Relaxed surfaces of Zr5Ga2C3 (R-3m)

Miller indices refer to the conventional cell with roughly a = 3.3 Å, c = 50.7 Å. A slab's termination, or an adsorbate's site, needn't be the most stable one. Unless it was free, the lattice is the bulk crystal's, which may come from another functional.

A (0001) slab (3 C, 2 Ga and 5 Zr atoms), relaxed in r2SCAN with the first 4 atoms held:
10
Lattice="3.3398 0 0 -1.6699 2.8924 0 0 0 29.5527" pbc="T T F"
Ga 0 0 12.295
Zr 1.67 0.964 14.577
C 0 1.928 15.757
Zr 0 0 17.174
Zr 0 0 7.513
C 0 1.928 8.752
Zr 1.67 0.964 10.025
C 1.67 0.964 18.571
Zr 0 1.928 19.775
Ga 0 0 21.974

A (0001) slab (3 C, 2 Ga and 5 Zr atoms), relaxed in r2SCAN with the first 3 atoms held:
10
Lattice="3.3398 0 0 -1.6699 2.8924 0 0 0 29.5325" pbc="T T F"
Zr 1.67 0.964 12.693
Ga 0 1.928 14.975
Zr 1.67 0.964 17.238
Zr 0 0 7.538
C 1.67 0.964 8.666
Zr 0 1.928 10.109
C 0 0 11.517
C 0 0 18.483
Zr 0 1.928 19.782
Ga 1.67 0.964 21.959

A (01-15) slab (12 C, 8 Ga and 20 Zr atoms), relaxed in r2SCAN with the first 19 atoms held:
40
Lattice="3.3398 0 0 1.6699 17.4925 0 0 0 27.4427" pbc="T T F"
Zr 3.34 10.48 11.304
Ga 1.67 0.705 11.51
C 3.34 4.362 11.556
Ga 1.67 8.02 11.602
Zr 1.67 15.737 11.808
C 3.34 14.337 12.41
Zr 1.67 5.314 12.832
Zr 1.67 12.71 12.946
Zr 3.34 2.614 13.061
C 3.34 11.083 13.483
Zr 1.67 9.683 14.084
C 1.67 3.565 14.336
Ga 1.67 17.4 14.291
Ga 3.34 7.223 14.382
Zr 3.34 14.94 14.589
C 1.67 13.54 15.19
Zr 3.34 4.517 15.612
Zr 3.34 11.913 15.727
Zr 1.67 1.817 15.841
Zr 3.34 4.053 7.774
C 1.67 5.122 8.711
Ga 3.34 1.345 8.989
Zr 3.34 16.467 9.104
C 1.67 15.099 9.597
Zr 3.34 6.06 10.053
Zr 1.67 3.37 10.327
Zr 3.34 13.492 10.285
C 1.67 11.886 10.71
C 1.67 10.32 16.273
Ga 3.34 16.61 16.822
Ga 1.67 6.494 16.935
Zr 3.34 8.861 16.857
C 3.34 2.795 17.138
Zr 1.67 14.114 17.381
C 3.34 12.742 17.962
Zr 1.67 3.762 18.266
Zr 1.67 11.122 18.401
Ga 3.34 5.943 18.954
C 3.34 9.573 19.096
Zr 1.67 8.17 19.514

A (10-11) slab (12 C, 8 Ga and 20 Zr atoms), relaxed in r2SCAN with the first 18 atoms held:
40
Lattice="3.3398 0 0 -1.6699 16.8428 0 0 0 28.9034" pbc="T T F"
Zr 1.67 9.823 11.908
Ga 1.67 5.037 12.182
Zr 1.67 0.166 12.461
Ga 0 12.137 12.741
Zr 0 7.351 13.015
Zr 0 2.813 13.275
C 1.67 15.65 13.505
C 1.67 8.67 13.905
C 1.67 1.69 14.305
Zr 0 14.527 14.535
Zr 0 9.989 14.795
Ga 0 5.202 15.07
Zr 0 0.331 15.349
Ga 1.67 12.303 15.628
Zr 1.67 7.516 15.903
Zr 1.67 2.978 16.163
C 0 15.815 16.393
C 0 8.835 16.793
Zr 0 2.53 7.773
C 1.67 1.359 8.479
Ga 0 4.946 9.49
Zr 0 0.061 9.687
Zr 1.67 7.198 10.216
Zr 1.67 2.696 10.434
C 0 15.515 10.605
C 0 8.503 10.979
C 0 1.492 11.433
Zr 1.67 14.388 11.606
C 0 1.781 17.16
Zr 1.67 14.646 17.421
Ga 1.67 5.408 17.715
Zr 1.67 10.169 17.682
Zr 1.67 0.459 18.118
Ga 0 12.455 18.282
Zr 0 7.685 18.765
C 1.67 16.04 19.299
C 1.67 8.937 19.71
Zr 0 14.871 20.159
Zr 0 10.29 20.423
Ga 1.67 12.566 20.356
